Relaxed structures: Fm-3m Xe(111) on P63mc CdSe(0001)A

4 cells of Xe(111) on 4 of CdSe(0001)A, with [01-1] along [11-20]; the film is strained by +0.0% and +0.0% in the plane and +0.2% along its normal. The learned potential PET-MAD placed the film on the substrate, for up to three pairs of terminations. DFT then relaxed up to 6 Å on each side of the interface, with the rest of the substrate held and the rest of the film rigid, and the same atoms of each slab alone.

The interface (Cd28Se28Xe24), relaxed in r2SCAN+rVV10:
80
Lattice="8.6569 0 0 -4.3285 7.4971 0 0 0 57.6" pbc="T T F"
Cd 6.493 3.735 6.969
Se 2.168 1.248 7.764
Se 6.497 1.343 7.998
Se -0.092 4.949 7.984
Se 4.42 4.94 8.003
Cd 2.167 6.235 8.664
Cd 0.19 2.4 8.966
Cd 4.155 2.378 8.968
Cd -2.165 6.456 8.967
Se 2.164 6.247 11.383
Se 0.008 2.495 11.586
Se 4.32 2.494 11.588
Se -2.165 6.257 11.588
Cd 2.164 1.25 12.393
Cd 6.493 1.25 12.393
Cd 0 4.998 12.393
Cd 4.329 4.998 12.393
Se 2.164 1.25 15.045
Se 6.493 1.25 15.045
Se 0 4.998 15.045
Se 4.329 4.998 15.045
Cd 0 2.499 15.917
Cd 4.329 2.499 15.917
Cd -2.164 6.248 15.917
Cd 2.164 6.248 15.917
Se 0 2.499 18.57
Se 4.329 2.499 18.57
Se -2.164 6.248 18.57
Se 2.164 6.248 18.57
Cd 2.164 1.25 19.442
Cd 6.493 1.25 19.442
Cd 0 4.998 19.442
Cd 4.329 4.998 19.442
Se 2.164 1.25 22.094
Se 6.493 1.25 22.094
Se 0 4.998 22.094
Se 4.329 4.998 22.094
Cd 0 2.499 22.966
Cd 4.329 2.499 22.966
Cd -2.164 6.248 22.966
Cd 2.164 6.248 22.966
Se -0.026 2.504 25.629
Se 4.343 2.505 25.629
Se -2.172 6.219 25.628
Se 2.155 6.242 25.566
Cd 2.157 1.245 26.462
Cd 6.484 1.191 26.544
Cd 0.035 5.019 26.543
Cd 4.271 5.021 26.543
Se 2.166 1.241 29.144
Se 6.493 0.994 29.183
Cd -0.154 2.58 29.199
Cd 4.488 2.591 29.2
Se 0.213 5.113 29.182
Se 4.091 5.126 29.181
Cd -2.173 6.053 29.2
Xe 4.318 0.038 32.65
Xe -0.001 0.01 32.653
Xe -2.136 3.77 32.689
Xe 2.172 3.776 32.662
Xe 2.185 1.282 36.24
Xe 6.518 1.275 36.242
Xe 0.026 5.035 36.254
Xe 4.355 5.029 36.255
Xe 0.048 2.5 39.795
Xe 4.376 2.5 39.795
Xe -2.117 6.249 39.795
Xe 2.212 6.249 39.795
Xe 0.048 0.001 43.336
Xe 4.376 0.001 43.336
Xe -2.117 3.75 43.336
Xe 2.212 3.75 43.336
Xe 2.207 1.24 46.947
Xe 6.535 1.24 46.947
Xe 0.043 4.989 46.947
Xe 4.371 4.989 46.947
Xe 0.051 2.488 50.562
Xe 4.379 2.488 50.562
Xe -2.113 6.236 50.562
Xe 2.215 6.236 50.562

The strained slab of Fm-3m Xe(111) alone (Xe24), relaxed in r2SCAN+rVV10:
24
Lattice="8.6569 0 0 -4.3285 7.4971 0 0 0 32" pbc="T T F"
Xe -2.125 3.742 7.045
Xe 2.204 3.744 7.018
Xe -4.289 7.494 7.027
Xe 0.041 7.492 7.026
Xe 2.206 1.249 10.625
Xe 6.534 1.248 10.629
Xe 0.051 4.999 10.627
Xe 4.377 4.998 10.628
Xe 0.059 2.501 14.216
Xe 4.387 2.501 14.216
Xe -2.105 6.25 14.216
Xe 2.223 6.25 14.216
Xe 0.059 0.002 17.756
Xe 4.387 0.002 17.756
Xe -2.105 3.751 17.756
Xe 2.223 3.751 17.756
Xe 2.218 1.242 21.367
Xe 6.547 1.242 21.367
Xe 0.054 4.99 21.367
Xe 4.383 4.99 21.367
Xe 0.062 2.489 24.982
Xe 4.391 2.489 24.982
Xe -2.102 6.238 24.982
Xe 2.227 6.238 24.982

The interface (Cd28Se28Xe24), relaxed in r2SCAN+rVV10:
80
Lattice="8.6569 0 0 -4.3285 7.4971 0 0 0 60.48" pbc="T T F"
Se 2.164 1.189 7.571
Se -0.056 5.033 7.574
Se 4.388 5.036 7.575
Cd 3.894 2.754 8.649
Cd 2.164 5.75 8.648
Cd 0.44 2.755 8.655
Cd -2.161 6.254 8.66
Se -0.002 2.505 11.248
Se 4.327 2.504 11.245
Se 2.164 6.253 11.243
Se -2.165 6.254 11.318
Cd 2.163 1.253 12.138
Cd 6.491 1.254 12.131
Cd -0.002 5.006 12.137
Cd 4.331 5.004 12.137
Se 2.164 1.25 14.787
Se 6.493 1.25 14.787
Se 0 4.998 14.787
Se 4.329 4.998 14.787
Cd 0 2.499 15.658
Cd 4.329 2.499 15.658
Cd -2.164 6.248 15.658
Cd 2.164 6.248 15.658
Se 0 2.499 18.311
Se 4.329 2.499 18.311
Se -2.164 6.248 18.311
Se 2.164 6.248 18.311
Cd 2.164 1.25 19.183
Cd 6.493 1.25 19.183
Cd 0 4.998 19.183
Cd 4.329 4.998 19.183
Se 2.164 1.25 21.835
Se 6.493 1.25 21.835
Se 0 4.998 21.835
Se 4.329 4.998 21.835
Cd 0 2.499 22.707
Cd 4.329 2.499 22.707
Cd -2.164 6.248 22.707
Cd 2.164 6.248 22.707
Se 0 2.499 25.36
Se 4.329 2.499 25.36
Se -2.164 6.248 25.36
Se 2.164 6.248 25.36
Cd 2.162 1.266 26.082
Cd 0.014 4.984 26.224
Cd 4.311 4.984 26.229
Cd 6.49 1.297 26.434
Se 2.168 1.107 28.644
Se 0.088 4.869 28.877
Se 4.248 4.864 28.884
Cd -2.163 6.097 28.978
Se 6.496 1.492 29.217
Cd 2.169 6.391 29.297
Cd 0.36 2.41 30.163
Cd 3.994 2.399 30.164
Se 2.179 2.982 31.885
Xe -2.82 5.029 33.435
Xe -0.594 1.327 34.521
Xe 3.778 1.321 35.107
Xe 1.495 5.129 35.103
Xe 4.049 6.52 38.339
Xe 6.218 2.797 38.363
Xe 1.845 2.764 38.603
Xe -0.305 6.528 38.653
Xe 1.888 0.289 42.08
Xe 6.216 0.289 42.08
Xe -0.276 4.037 42.08
Xe 4.052 4.037 42.08
Xe -0.276 1.538 45.621
Xe 4.052 1.538 45.621
Xe -2.441 5.287 45.621
Xe 1.888 5.287 45.621
Xe 1.883 2.778 49.232
Xe 6.212 2.778 49.232
Xe -0.281 6.526 49.232
Xe 4.047 6.526 49.232
Xe 1.891 0.276 52.846
Xe 6.22 0.276 52.846
Xe -0.273 4.025 52.846
Xe 4.056 4.025 52.846
